Relaxed point defects in Th3Cu2S7 (P63)

Each is one defect in a periodic cell, named by the atoms that it adds and removes. Nearby atoms may have rearranged, and its site needn't be the most stable one. Unless it was free, the lattice is the bulk crystal's, which may come from another functional.

One S vacancy (Cu8S27Th12, charge +2), relaxed in r2SCAN:
47
Lattice="9.9941 0 0 4.997 8.6551 0 0 0 11.6529" pbc="T T T"
S 11.652 4.478 0.055
S 8.004 4.957 0.053
S 5.005 2.791 0.278
S 10.263 7.99 0.254
Cu 9.969 5.801 0.85
Th 7.097 1.283 1.412
Th 2.521 2.089 1.354
Th 5.45 5.362 1.441
S 9.74 2.198 1.547
S 13.245 7.327 1.569
S 7.107 7.824 1.625
Cu 5.046 8.641 1.647
S 3.283 4.192 2.908
S 7.032 3.665 2.96
S 9.943 5.756 3.127
Cu 5.079 3.485 3.973
S 7.966 0.853 4.423
S 1.912 1.255 4.413
Th 9.611 3.253 4.432
Th 12.306 6.607 4.393
Cu 0.039 0.001 4.492
S 5.208 6.418 4.523
Th 7.937 7.175 4.5
S 10.241 7.97 5.722
S 11.688 4.441 5.895
S 4.982 2.829 6.049
S 8.011 4.865 5.969
Cu 9.998 5.825 6.618
Th 6.934 1.275 7.305
Th 2.657 1.956 7.314
S 9.743 2.14 7.371
Th 5.378 5.335 7.388
S 13.151 7.312 7.42
S 7.013 7.725 7.43
Cu 4.974 8.589 7.451
S 4.725 0.707 8.807
S 6.969 3.657 8.842
S 3.282 4.162 8.836
S 10.001 5.841 8.918
Cu 4.981 2.83 9.623
Th 9.561 3.326 10.15
Th 12.326 6.683 10.244
S 7.979 0.895 10.338
S 1.777 1.34 10.292
S 5.248 6.457 10.326
Th 8.073 7.388 10.278
Cu 0.012 0.003 10.385

One Th vacancy (Cu8S28Th11, charge -4), loosely relaxed in r2SCAN:
47
Lattice="9.9941 0 0 4.997 8.6551 0 0 0 11.6529" pbc="T T T"
S 11.714 4.499 0.009
S 8.014 4.998 0.057
S 10.31 7.933 0.061
S 5.11 2.931 0.161
Cu 10.018 5.793 0.78
Th 6.851 1.331 1.518
S 9.623 2.205 1.546
Th 5.335 5.287 1.517
Cu 0.046 0.031 1.645
S 13.204 7.37 1.581
S 6.99 7.644 1.625
S 4.772 0.659 3.027
S 6.962 3.701 3.025
S 3.269 4.262 2.989
S 9.99 5.764 3.063
Cu 4.931 2.855 3.714
Th 9.626 3.246 4.283
Th 12.365 6.583 4.31
Th 8.1 7.436 4.328
S 7.995 0.893 4.545
S 5.262 6.474 4.566
Cu 0.026 0.013 4.657
S 1.813 1.309 4.66
S 8.03 4.949 5.816
S 11.666 4.449 5.887
S 10.319 7.864 5.904
S 4.981 2.865 6.022
Cu 9.974 5.752 6.679
Th 6.935 1.284 7.31
Th 5.462 5.356 7.306
Th 2.617 1.989 7.358
S 9.727 2.192 7.44
S 13.205 7.316 7.417
S 7.042 7.732 7.461
Cu 5.001 8.635 7.501
S 4.705 0.747 8.795
S 7.025 3.694 8.767
S 3.339 4.217 8.774
S 9.933 5.801 8.967
Cu 5.036 2.879 9.554
S 1.75 1.35 10.197
Th 12.292 6.647 10.227
Cu 9.987 0.018 10.303
S 7.946 0.882 10.291
Th 9.616 3.289 10.337
S 5.223 6.471 10.333
Th 8.009 7.451 10.374

One Th vacancy (Cu8S28Th11, charge -3, atomic moments summing to 0.8 μB), loosely relaxed in r2SCAN:
47
Lattice="9.9941 0 0 4.997 8.6551 0 0 0 11.6529" pbc="T T T"
S 11.712 4.517 0.026
S 8.011 5.002 0.049
S 10.309 7.949 0.081
S 5.113 2.908 0.17
Cu 10.01 5.804 0.787
Th 6.906 1.33 1.49
S 9.638 2.212 1.541
Th 5.359 5.3 1.488
Cu 0.05 0.034 1.645
S 13.216 7.365 1.576
S 7.006 7.664 1.639
S 6.939 3.686 3.029
S 3.292 4.237 2.963
S 4.802 0.655 3.066
S 9.977 5.751 3.066
Cu 4.879 2.803 3.733
Th 9.635 3.234 4.288
Th 12.358 6.595 4.304
Th 8.052 7.395 4.347
S 7.999 0.885 4.541
S 5.248 6.453 4.566
S 1.81 1.292 4.663
Cu 5.024 8.651 4.662
S 8.029 4.929 5.837
S 11.663 4.462 5.875
S 10.31 7.876 5.859
S 4.969 2.872 6.013
Cu 9.961 5.781 6.681
Th 6.947 1.296 7.313
Th 5.441 5.367 7.32
Th 2.613 1.979 7.358
S 9.724 2.195 7.436
S 13.19 7.325 7.414
S 7.033 7.726 7.458
Cu 4.995 8.634 7.499
S 4.716 0.741 8.781
S 7.013 3.696 8.772
S 3.332 4.213 8.784
S 9.942 5.818 8.957
Cu 5.036 2.87 9.566
S 1.756 1.36 10.196
Th 12.295 6.663 10.231
Cu 9.993 0.03 10.301
S 7.955 0.896 10.297
Th 9.632 3.298 10.327
S 5.23 6.482 10.329
Th 8.02 7.471 10.368

One interstitial S atom (Cu8S29Th12, charge -2), loosely relaxed in r2SCAN:
49
Lattice="9.9941 0 0 4.997 8.6551 0 0 0 11.6529" pbc="T T T"
S 8.036 4.989 0.037
S 10.308 7.921 0.022
S 5.017 2.884 0.196
Cu 10.028 5.786 0.787
S 9.623 2.012 1.348
Th 6.922 1.221 1.482
Th 5.568 5.396 1.454
S 13.166 7.196 1.5
Cu 4.944 8.514 1.492
Th 2.663 2.12 1.6
S 7.035 7.847 1.582
S 11.264 4.103 2.751
S 7.135 3.646 2.901
S 4.701 0.748 2.978
S 3.862 4.204 3.078
S 9.58 6.127 3.081
Cu 5.339 2.699 3.86
Th 12.188 6.392 4.188
S 7.923 0.79 4.428
Th 9.459 3.294 4.391
Cu 9.983 0.057 4.574
S 1.778 1.37 4.578
S 5.221 6.518 4.558
Th 7.955 7.484 4.595
S 7.933 4.992 5.945
S 10.345 7.886 5.881
S 11.649 4.451 5.983
S 4.984 2.872 6.065
Cu 9.948 5.793 6.662
Th 6.911 1.244 7.291
Th 2.616 2.04 7.339
Th 5.426 5.387 7.317
S 9.701 2.185 7.42
S 13.199 7.317 7.432
S 7.015 7.796 7.49
Cu 14.969 8.647 7.493
S 4.681 0.746 8.776
S 6.986 3.67 8.802
S 3.354 4.212 8.787
S 9.942 5.793 8.936
Cu 5.015 2.852 9.572
S 7.928 0.842 10.237
Th 9.524 3.249 10.21
Th 12.331 6.644 10.169
Cu 9.993 0.012 10.337
S 1.784 1.351 10.289
S 5.27 6.464 10.305
Th 8.053 7.414 10.264
S 11.685 4.431 11.52

One interstitial S atom (Cu8S29Th12, charge -1, atomic moments summing to 0.7 μB), loosely relaxed in r2SCAN:
49
Lattice="9.9941 0 0 4.997 8.6551 0 0 0 11.6529" pbc="T T T"
S 7.995 4.971 0.03
S 10.298 7.915 0.016
S 4.995 2.883 0.198
Cu 9.983 5.793 0.762
S 9.653 2.086 1.447
Th 5.529 5.395 1.447
Th 6.915 1.223 1.476
S 13.177 7.21 1.538
Cu 14.934 8.561 1.534
Th 2.635 2.079 1.554
S 7.019 7.832 1.573
S 11.517 4.265 2.784
S 4.696 0.682 2.948
S 7.063 3.638 2.925
S 9.577 5.973 3.063
S 3.812 4.132 3.154
Cu 5.304 2.617 3.878
Th 9.522 3.322 4.344
Th 12.235 6.505 4.291
S 7.933 0.837 4.447
S 1.793 1.366 4.542
S 5.223 6.52 4.544
Th 7.962 7.435 4.533
Cu 9.988 0.063 4.566
S 7.942 4.965 5.918
S 10.308 7.894 5.875
S 11.655 4.457 5.973
S 4.984 2.864 6.078
Cu 9.946 5.788 6.643
Th 6.921 1.265 7.293
Th 2.622 2.043 7.339
Th 5.417 5.381 7.309
S 9.716 2.186 7.409
S 13.185 7.322 7.411
S 7.015 7.797 7.454
Cu 14.964 8.643 7.473
S 4.684 0.744 8.776
S 6.984 3.675 8.802
S 3.345 4.211 8.788
S 9.938 5.788 8.917
Cu 5.009 2.852 9.571
Th 9.529 3.263 10.196
Th 12.316 6.646 10.164
Th 8.053 7.399 10.245
Cu 9.999 0.014 10.348
S 7.944 0.854 10.27
S 1.789 1.345 10.314
S 5.257 6.465 10.296
S 11.653 4.448 11.525

One interstitial Cu atom (Cu9S28Th12, charge +1), loosely relaxed in r2SCAN:
49
Lattice="9.9941 0 0 4.997 8.6551 0 0 0 11.6529" pbc="T T T"
S 11.698 4.457 0.015
S 10.286 7.964 0.024
S 5.032 2.888 0.191
Cu 10.091 5.873 0.753
Th 6.908 1.267 1.511
Th 2.698 2.003 1.477
Th 5.367 5.373 1.489
S 9.794 2.18 1.639
S 13.174 7.331 1.606
S 7.025 7.76 1.594
Cu 4.984 8.608 1.686
Cu 8.667 4.187 1.846
S 4.698 0.708 2.961
S 3.279 4.196 2.961
S 6.897 3.675 3.096
S 9.963 5.718 3.094
Cu 4.867 2.803 3.785
Th 12.332 6.637 4.401
Th 8.046 7.343 4.442
S 7.972 0.879 4.512
S 1.814 1.301 4.544
S 5.235 6.451 4.51
Th 9.634 3.239 4.558
Cu 5.009 8.654 4.588
S 11.732 4.462 5.91
S 8.026 4.954 5.924
S 10.298 7.914 5.86
S 5.009 2.882 6.035
Cu 10.025 5.794 6.636
Th 6.939 1.291 7.322
Th 2.685 2.007 7.334
Th 5.417 5.366 7.334
S 9.763 2.18 7.422
S 13.187 7.329 7.41
S 7.029 7.77 7.405
Cu 4.988 8.628 7.486
S 4.719 0.744 8.785
S 7.016 3.694 8.79
S 3.332 4.197 8.807
S 9.992 5.8 8.915
Cu 5.039 2.869 9.557
Th 9.601 3.294 10.16
Th 12.341 6.661 10.2
Th 8.061 7.423 10.186
S 1.8 1.341 10.333
S 5.242 6.487 10.33
Cu 9.998 0.032 10.4
S 7.973 0.923 10.364
S 7.947 4.995 11.595

One interstitial Th atom (Cu8S28Th13, charge +4), loosely relaxed in r2SCAN:
49
Lattice="9.9941 0 0 4.997 8.6551 0 0 0 11.6529" pbc="T T T"
S 11.57 4.467 0.112
S 10.177 7.636 0.139
S 4.901 2.783 0.17
Th 9.045 4.947 1.341
Th 5.157 5.323 1.371
Th 6.857 1.244 1.478
Th 2.675 1.962 1.548
Cu 11.5 6.342 1.517
S 7.117 7.538 1.609
S 9.732 2.181 1.663
Cu 5.192 8.65 1.702
S 13.327 7.466 1.842
S 7.022 3.796 2.862
S 4.713 0.738 3.006
S 3.284 4.172 3.015
S 10.226 5.896 3.435
Cu 5.035 2.889 3.71
S 7.97 0.935 4.534
S 1.815 1.302 4.51
Cu 0.01 0.009 4.592
Th 9.684 3.202 4.634
S 5.29 6.455 4.563
Th 8.02 7.393 4.557
Th 12.496 6.725 4.657
S 8.004 4.923 5.869
S 4.96 2.85 5.973
S 11.754 4.429 5.99
S 10.274 7.887 5.98
Cu 9.99 5.716 6.665
Th 6.841 1.212 7.26
Th 2.705 1.97 7.331
S 9.745 2.102 7.332
Th 5.369 5.303 7.297
S 13.202 7.303 7.414
S 7.016 7.729 7.403
Cu 4.996 8.585 7.488
S 6.944 3.559 8.617
S 3.256 4.164 8.848
S 4.681 0.685 8.878
S 9.843 5.744 8.915
Cu 4.967 2.842 9.546
Th 9.497 3.144 9.879
Th 12.208 6.638 10.038
Th 7.911 7.456 10.119
S 7.846 0.865 10.347
S 5.056 6.536 10.314
Cu 9.898 0.058 10.449
S 1.7 1.357 10.354
S 7.391 4.795 11.082

One interstitial Th atom (Cu8S28Th13, charge +3, atomic moments summing to 0.6 μB), loosely relaxed in r2SCAN:
49
Lattice="9.9941 0 0 4.997 8.6551 0 0 0 11.6529" pbc="T T T"
S 11.706 4.489 0.116
S 10.16 7.623 0.137
S 4.9 2.746 0.165
Th 9.076 4.97 1.259
Th 5.123 5.307 1.329
Th 6.87 1.255 1.483
Th 2.673 1.969 1.55
Cu 11.555 6.34 1.473
S 7.105 7.554 1.588
Cu 0.187 0.014 1.657
S 9.747 2.206 1.653
S 13.338 7.494 1.918
S 7.027 3.807 2.833
S 4.724 0.723 3.001
S 3.29 4.159 3.038
S 10.253 5.864 3.42
Cu 5.043 2.877 3.711
S 1.833 1.294 4.515
Th 8.045 7.367 4.516
Cu 0.024 0.011 4.592
S 7.983 0.941 4.554
Th 9.687 3.212 4.627
S 5.3 6.457 4.565
Th 12.497 6.718 4.651
S 8.017 4.932 5.866
S 4.948 2.826 5.976
S 11.751 4.44 6.008
S 10.276 7.895 5.973
Cu 9.995 5.728 6.696
Th 6.851 1.215 7.283
Th 2.676 1.975 7.347
Th 5.37 5.293 7.276
S 9.745 2.121 7.366
S 13.207 7.306 7.409
S 7.014 7.722 7.394
Cu 4.998 8.597 7.478
S 6.942 3.566 8.606
S 3.276 4.166 8.837
S 4.668 0.676 8.872
S 9.808 5.736 8.938
Cu 4.968 2.837 9.538
Th 9.451 3.169 10.01
Th 12.182 6.622 10.013
Th 7.879 7.451 10.118
S 5.037 6.551 10.295
S 7.812 0.838 10.369
S 1.692 1.352 10.361
Cu 9.882 0.067 10.47
S 7.278 4.772 11.103

S in place of one Cu atom (Cu7S29Th12, charge +3), loosely relaxed in r2SCAN:
48
Lattice="9.9941 0 0 4.997 8.6551 0 0 0 11.6529" pbc="T T T"
S 10.293 7.847 0.036
S 4.99 2.864 0.159
S 11.752 4.442 0.168
S 8.006 4.917 0.155
Cu 10.013 5.739 0.885
Th 6.955 1.195 1.304
Th 2.583 1.914 1.32
Th 5.411 5.458 1.257
S 6.999 7.763 1.538
S 9.692 2.179 1.601
S 13.196 7.273 1.619
Cu 14.954 8.635 1.65
S 4.673 0.603 2.731
S 6.879 3.725 2.962
S 3.576 4.029 3.048
S 10.003 5.747 3.161
S 5.121 2.882 3.841
Th 8.004 7.322 4.446
S 7.936 0.959 4.523
S 1.834 1.333 4.482
Th 9.653 3.282 4.495
S 5.196 6.502 4.532
Th 12.285 6.779 4.495
Cu 9.994 0.063 4.558
S 11.727 4.503 5.879
S 7.975 4.931 5.889
S 10.23 7.972 5.887
S 4.988 2.97 6.189
Cu 9.967 5.804 6.628
Cu 9.981 0.004 7.44
Th 6.97 1.313 7.396
Th 2.614 2.007 7.367
S 9.753 2.212 7.431
Th 5.406 5.458 7.381
S 13.172 7.359 7.415
S 7.031 7.793 7.399
S 4.698 0.761 8.805
S 7.013 3.742 8.845
S 3.266 4.218 8.825
S 9.996 5.745 8.914
Cu 5.003 2.909 9.531
Th 9.578 3.288 10.246
Th 12.323 6.606 10.198
Th 8.08 7.33 10.2
S 7.961 0.87 10.283
S 1.789 1.315 10.287
S 5.254 6.483 10.257
Cu 9.996 0.017 10.358

S in place of one Cu atom (Cu7S29Th12, charge +1), loosely relaxed in r2SCAN:
48
Lattice="9.9941 0 0 4.997 8.6551 0 0 0 11.6529" pbc="T T T"
S 11.682 4.471 0.052
S 8.018 4.971 0.078
S 10.286 7.906 0.052
S 4.998 2.882 0.156
Cu 10.006 5.796 0.886
Th 6.844 1.276 1.48
Th 2.68 2.091 1.476
Th 5.448 5.289 1.481
S 9.722 2.333 1.581
S 13.103 7.244 1.564
S 7.11 7.734 1.589
S 4.984 8.628 1.601
S 4.656 0.734 2.947
S 7.005 3.663 2.976
S 3.325 4.215 2.966
S 9.979 5.781 3.161
Cu 5.006 2.856 3.72
Cu 0.009 0.008 4.422
S 7.963 0.884 4.483
S 1.798 1.326 4.49
Th 9.589 3.283 4.454
S 5.251 6.453 4.479
Th 12.321 6.659 4.457
Th 8.045 7.344 4.486
S 11.694 4.451 5.902
S 7.993 4.938 5.909
S 10.282 7.926 5.899
S 4.99 2.88 5.999
Cu 9.987 5.785 6.644
Th 6.924 1.312 7.31
Th 2.669 2.008 7.312
Th 5.404 5.357 7.307
S 9.752 2.183 7.421
S 13.191 7.337 7.415
S 7.023 7.766 7.412
Cu 4.99 8.637 7.483
S 4.707 0.748 8.79
S 7 3.71 8.815
S 3.309 4.198 8.797
S 9.983 5.771 8.922
Cu 5.012 2.875 9.531
Th 9.576 3.283 10.206
Th 12.332 6.648 10.19
Th 8.055 7.36 10.201
S 7.962 0.898 10.348
S 5.246 6.458 10.342
S 1.805 1.321 10.363
Cu 9.999 0.01 10.536

S in place of one Cu atom (Cu7S29Th12, charge +2, atomic moments summing to 0.7 μB), loosely relaxed in r2SCAN:
48
Lattice="9.9941 0 0 4.997 8.6551 0 0 0 11.6529" pbc="T T T"
S 8.016 4.975 0.057
S 10.271 7.872 0.063
S 4.983 2.82 0.185
S 11.747 4.442 0.16
Cu 10.015 5.758 0.857
Th 5.377 5.475 1.178
Th 6.897 1.233 1.446
Th 2.618 1.91 1.416
S 6.962 7.768 1.525
S 9.715 2.201 1.614
S 13.171 7.307 1.609
Cu 9.931 0.006 1.651
S 7.08 3.927 2.735
S 4.648 0.503 2.835
S 3.597 4.131 2.987
S 10.046 5.711 3.139
S 5.359 3.316 3.81
Th 8.022 7.287 4.412
S 7.907 0.979 4.496
S 1.828 1.322 4.475
Th 9.654 3.279 4.487
S 5.19 6.531 4.544
Th 12.294 6.746 4.484
Cu 9.969 0.082 4.557
S 11.731 4.471 5.887
S 7.953 4.887 5.871
S 10.224 7.907 5.896
S 4.923 2.809 6.247
Cu 9.954 5.748 6.62
Th 5.372 5.37 7.346
Th 6.937 1.286 7.402
Th 2.615 1.96 7.403
S 9.74 2.181 7.444
S 13.164 7.336 7.421
S 7.013 7.744 7.395
Cu 14.973 8.628 7.464
S 4.695 0.702 8.838
S 6.991 3.708 8.84
S 3.267 4.191 8.847
S 9.995 5.73 8.906
Cu 4.994 2.858 9.56
Th 9.583 3.277 10.25
S 5.232 6.493 10.21
Th 12.293 6.627 10.207
Th 8.084 7.345 10.17
S 1.798 1.314 10.335
Cu 9.99 0.03 10.387
S 7.95 0.878 10.35

S in place of one Th atom (Cu8S29Th11, charge -2), loosely relaxed in r2SCAN:
48
Lattice="9.9941 0 0 4.997 8.6551 0 0 0 11.6529" pbc="T T T"
S 5.218 3.083 0.028
S 11.603 4.577 0.043
S 7.924 5.012 0.072
S 10.242 7.988 0.072
Cu 9.902 5.86 0.799
S 3.593 2.368 1.098
Th 6.94 1.287 1.507
S 9.638 2.185 1.551
Th 5.456 5.48 1.591
Cu 0.009 0.009 1.687
S 13.185 7.318 1.656
S 7.024 7.752 1.681
S 3.443 3.653 2.708
S 6.996 3.68 2.998
S 9.971 5.749 3.077
S 5.137 0.344 3.238
Cu 5.173 2.588 3.828
Th 9.659 3.266 4.305
Th 12.113 6.96 4.424
Th 8.043 7.375 4.416
S 5.087 6.38 4.496
S 1.83 1.258 4.647
S 8.068 0.952 4.655
Cu 5.049 8.601 4.675
S 11.763 4.516 5.712
S 8.008 4.916 5.831
S 4.961 2.866 6.047
S 10.178 7.892 6.114
Cu 9.999 5.691 6.651
Th 2.582 1.986 7.347
Th 5.347 5.39 7.274
Th 6.927 1.36 7.394
S 13.148 7.387 7.447
S 6.979 7.72 7.446
Cu 9.961 0.02 7.526
S 9.724 2.248 7.455
S 4.656 0.805 8.841
S 6.952 3.78 8.783
S 3.234 4.259 8.753
S 9.891 5.813 8.954
Cu 4.949 2.957 9.463
S 1.689 1.358 10.174
Th 12.236 6.687 10.235
Cu 9.913 0.06 10.345
S 7.886 0.941 10.328
Th 9.594 3.319 10.323
Th 7.958 7.473 10.335
S 5.161 6.52 10.404

S in place of one Th atom (Cu8S29Th11, charge -4), loosely relaxed in r2SCAN:
48
Lattice="9.9941 0 0 4.997 8.6551 0 0 0 11.6529" pbc="T T T"
S 8.011 5.007 0.018
S 10.303 7.929 0.025
S 5.048 2.95 0.168
Cu 10.016 5.794 0.728
S 9.508 2.114 1.35
Th 5.447 5.321 1.425
Th 6.806 1.281 1.466
S 13.181 7.292 1.572
S 7.002 7.682 1.61
Cu 5 8.618 1.555
S 1.982 3.046 2.415
S 7.038 3.689 2.946
S 4.781 0.632 3.04
S 10.041 5.81 3.017
S 3.479 4.221 3.178
Cu 5.149 2.744 3.787
Th 9.775 3.21 4.116
Th 8.099 7.355 4.345
Th 12.328 6.685 4.361
S 8.038 0.881 4.502
S 5.242 6.373 4.508
Cu 5.009 8.56 4.664
S 1.828 1.112 4.873
S 11.7 4.437 5.829
S 8.066 4.887 5.764
S 10.309 7.867 5.917
S 5.011 2.819 6.05
Cu 10 5.719 6.627
Th 6.982 1.289 7.302
Th 5.491 5.328 7.268
S 13.222 7.3 7.349
Th 2.634 1.945 7.399
S 9.749 2.159 7.444
S 7.06 7.657 7.518
Cu 5.031 8.594 7.487
S 3.363 4.221 8.739
S 4.742 0.74 8.794
S 7.028 3.685 8.764
S 9.911 5.813 8.906
Cu 5.037 2.874 9.56
Th 12.277 6.659 10.138
S 7.934 0.857 10.222
S 1.762 1.355 10.204
Th 9.595 3.284 10.246
Cu 9.99 0.025 10.29
S 5.215 6.477 10.315
Th 8.003 7.458 10.335
S 11.677 4.521 11.525

S in place of one Th atom (Cu8S29Th11, charge -6), loosely relaxed in r2SCAN:
48
Lattice="9.9941 0 0 4.997 8.6551 0 0 0 11.6529" pbc="T T T"
S 8.006 5.096 0.062
S 5.252 2.912 0.156
S 10.458 7.889 0.162
S 2.588 1.111 0.673
Cu 10.052 5.748 0.814
Cu 0.512 0.214 1.362
Th 6.902 1.283 1.588
S 9.546 2.283 1.565
Th 5.322 5.218 1.553
S 13.412 7.424 1.59
S 7.04 7.231 2.038
S 3.234 4.222 3.001
S 4.848 0.558 3.119
S 6.924 3.641 3.098
S 9.978 5.732 3.114
Cu 4.884 2.773 3.743
Th 9.582 3.215 4.301
Th 12.355 6.606 4.264
S 7.997 0.835 4.528
Th 8.094 7.403 4.507
S 1.803 1.315 4.577
S 5.178 6.426 4.684
Cu 5.04 8.636 4.669
S 11.672 4.47 5.873
S 8.03 4.95 5.876
S 5.021 2.922 6.041
S 10.38 7.844 5.994
Cu 9.989 5.728 6.746
Th 2.585 2.068 7.243
S 9.587 2.268 7.185
Th 6.902 1.279 7.349
Th 5.48 5.453 7.374
S 7.066 7.793 7.38
Cu 10.026 0.081 7.471
S 13.24 7.385 7.5
S 4.638 0.816 8.833
S 7 3.72 8.788
S 3.345 4.28 8.754
S 9.958 5.88 9.014
S 1.435 1.482 9.636
Cu 4.999 2.936 9.561
Cu 9.889 0.051 10.285
S 7.878 0.938 10.295
Th 9.519 3.411 10.293
Th 12.329 6.637 10.264
S 5.263 6.53 10.368
Th 7.949 7.817 10.729
S 11.713 4.452 11.64

S in place of one Th atom (Cu8S29Th11, charge -1, atomic moments summing to 0.7 μB), loosely relaxed in r2SCAN:
48
Lattice="9.9941 0 0 4.997 8.6551 0 0 0 11.6529" pbc="T T T"
S 11.596 4.571 0.022
S 5.041 2.957 0.132
S 7.935 4.981 0.056
S 10.282 7.956 0.062
Cu 9.908 5.841 0.806
S 3.303 2.576 1.196
Th 7.03 1.245 1.548
Th 5.499 5.485 1.547
S 9.691 2.194 1.567
Cu 0.051 0.021 1.696
S 13.232 7.307 1.652
S 7.053 7.739 1.659
S 3.434 3.752 2.828
S 6.992 3.682 2.982
S 5.031 0.426 3.122
S 9.977 5.755 3.085
Cu 5.202 2.591 3.847
Th 9.65 3.263 4.325
Th 12.158 6.896 4.415
Th 8.036 7.377 4.406
S 5.116 6.389 4.486
S 8.04 0.934 4.601
S 1.824 1.266 4.641
Cu 5.041 8.612 4.652
S 11.756 4.509 5.735
S 8.007 4.917 5.846
S 10.199 7.903 6.038
S 4.957 2.868 6.054
Cu 9.998 5.711 6.648
Th 2.583 1.985 7.347
Th 5.371 5.39 7.289
Th 6.924 1.357 7.37
S 9.715 2.239 7.441
S 13.156 7.387 7.43
S 6.994 7.731 7.44
Cu 9.971 0.016 7.504
S 4.672 0.782 8.83
S 6.923 3.742 8.827
S 3.245 4.251 8.761
S 9.91 5.82 8.938
Cu 4.92 2.928 9.541
S 1.718 1.369 10.186
Th 12.267 6.685 10.195
S 7.9 0.928 10.34
Th 9.579 3.302 10.276
Th 7.985 7.472 10.324
Cu 9.941 0.067 10.362
S 5.185 6.519 10.385

S in place of one Th atom (Cu8S29Th11, charge -3, atomic moments summing to 0.7 μB), loosely relaxed in r2SCAN:
48
Lattice="9.9941 0 0 4.997 8.6551 0 0 0 11.6529" pbc="T T T"
S 8.021 5.006 0.011
S 10.312 7.913 0.025
S 5.064 2.948 0.172
Cu 10.006 5.797 0.76
Th 6.816 1.278 1.449
S 9.512 2.114 1.388
Th 5.495 5.338 1.391
S 13.195 7.275 1.572
S 7.021 7.701 1.59
Cu 5.003 8.614 1.56
S 2.077 3.051 2.359
S 4.812 0.591 3.039
S 7.027 3.686 2.959
S 10.031 5.793 3.039
S 3.503 4.225 3.156
Cu 5.15 2.701 3.795
Th 9.709 3.226 4.162
Th 8.082 7.366 4.348
Th 12.309 6.718 4.388
S 8.027 0.888 4.518
S 5.232 6.399 4.504
S 1.824 1.189 4.748
Cu 5.021 8.594 4.652
S 11.692 4.442 5.811
S 8.054 4.891 5.778
S 10.285 7.867 5.931
S 5.001 2.835 6.046
Cu 9.995 5.712 6.636
Th 6.963 1.278 7.317
Th 5.464 5.343 7.278
Th 2.62 1.964 7.373
S 9.735 2.169 7.42
S 13.204 7.302 7.377
S 7.048 7.692 7.451
Cu 5.009 8.606 7.476
S 4.718 0.744 8.793
S 7.023 3.685 8.764
S 3.343 4.212 8.759
S 9.955 5.786 8.929
Cu 5.035 2.875 9.56
S 7.932 0.836 10.226
S 1.75 1.347 10.182
Th 12.316 6.621 10.197
Cu 9.989 0.009 10.274
Th 9.589 3.247 10.254
S 5.244 6.466 10.286
Th 8.022 7.465 10.309
S 11.666 4.475 11.646

S in place of one Th atom (Cu8S29Th11, charge -5, atomic moments summing to 0.7 μB), loosely relaxed in r2SCAN:
48
Lattice="9.9941 0 0 4.997 8.6551 0 0 0 11.6529" pbc="T T T"
S 8.01 5.062 0.054
S 10.411 7.91 0.126
S 5.174 2.914 0.168
S 2.382 0.955 0.579
Cu 10.043 5.772 0.811
Cu 0.351 0.104 1.497
Th 6.869 1.314 1.582
S 9.538 2.265 1.593
Th 5.306 5.232 1.556
S 13.368 7.426 1.584
S 7.059 7.286 1.992
S 3.223 4.24 2.998
S 4.786 0.614 3.08
S 6.923 3.678 3.084
S 9.978 5.759 3.111
Cu 4.882 2.819 3.734
Th 9.602 3.229 4.299
Th 12.364 6.605 4.295
S 7.984 0.868 4.54
Th 8.098 7.414 4.507
S 1.794 1.314 4.61
S 5.199 6.445 4.672
Cu 5.018 8.651 4.677
S 11.67 4.479 5.887
S 8.046 4.948 5.881
S 5.039 2.923 6.033
S 10.377 7.88 5.967
Cu 9.996 5.773 6.727
Th 2.625 2.076 7.248
Th 6.939 1.294 7.342
S 9.657 2.238 7.287
Th 5.474 5.432 7.359
S 7.079 7.782 7.44
Cu 0.039 0.036 7.472
S 13.231 7.371 7.484
S 4.681 0.808 8.818
S 7.016 3.724 8.797
S 3.357 4.279 8.763
S 9.953 5.884 9
Cu 5.017 2.929 9.569
S 1.586 1.519 9.771
Cu 9.962 0.079 10.274
S 7.928 0.933 10.312
Th 9.552 3.391 10.286
Th 12.333 6.658 10.265
S 5.273 6.535 10.358
Th 8.002 7.638 10.522
S 11.714 4.482 11.648

Cu in place of one S atom (Cu9S27Th12, charge +1), loosely relaxed in r2SCAN:
48
Lattice="9.9941 0 0 4.997 8.6551 0 0 0 11.6529" pbc="T T T"
S 11.685 4.464 0.044
S 8.003 4.955 0.031
S 4.997 2.842 0.19
S 10.244 7.975 0.152
Cu 9.985 5.796 0.796
Th 5.404 5.37 1.418
Th 6.97 1.315 1.497
Th 2.672 1.996 1.481
S 9.768 2.202 1.554
S 13.206 7.349 1.566
S 7.062 7.787 1.609
Cu 5.014 8.652 1.635
S 7.032 3.747 2.945
S 3.296 4.207 2.915
S 9.949 5.768 3.081
Cu 5.033 3.024 3.668
Cu 5.199 0.647 3.872
S 7.942 0.884 4.448
S 1.864 1.268 4.436
Th 9.589 3.282 4.384
Th 12.303 6.63 4.352
Th 7.925 7.205 4.4
Cu 10.003 0.029 4.532
S 5.186 6.459 4.497
S 11.678 4.461 5.847
S 10.218 7.948 5.769
S 7.978 4.888 5.915
S 4.988 2.849 5.956
Cu 9.963 5.755 6.618
Th 6.944 1.318 7.326
Th 2.667 1.98 7.295
Th 5.363 5.357 7.323
S 9.762 2.175 7.387
S 13.15 7.345 7.409
S 7.011 7.74 7.4
Cu 4.977 8.621 7.463
S 4.712 0.718 8.761
S 6.966 3.699 8.806
S 3.271 4.18 8.774
S 9.993 5.822 8.902
Cu 4.975 2.851 9.539
Th 9.593 3.312 10.184
Th 12.309 6.689 10.241
Th 8.058 7.37 10.24
S 7.97 0.914 10.327
S 1.801 1.325 10.33
S 5.23 6.466 10.303
Cu 10 0.019 10.377
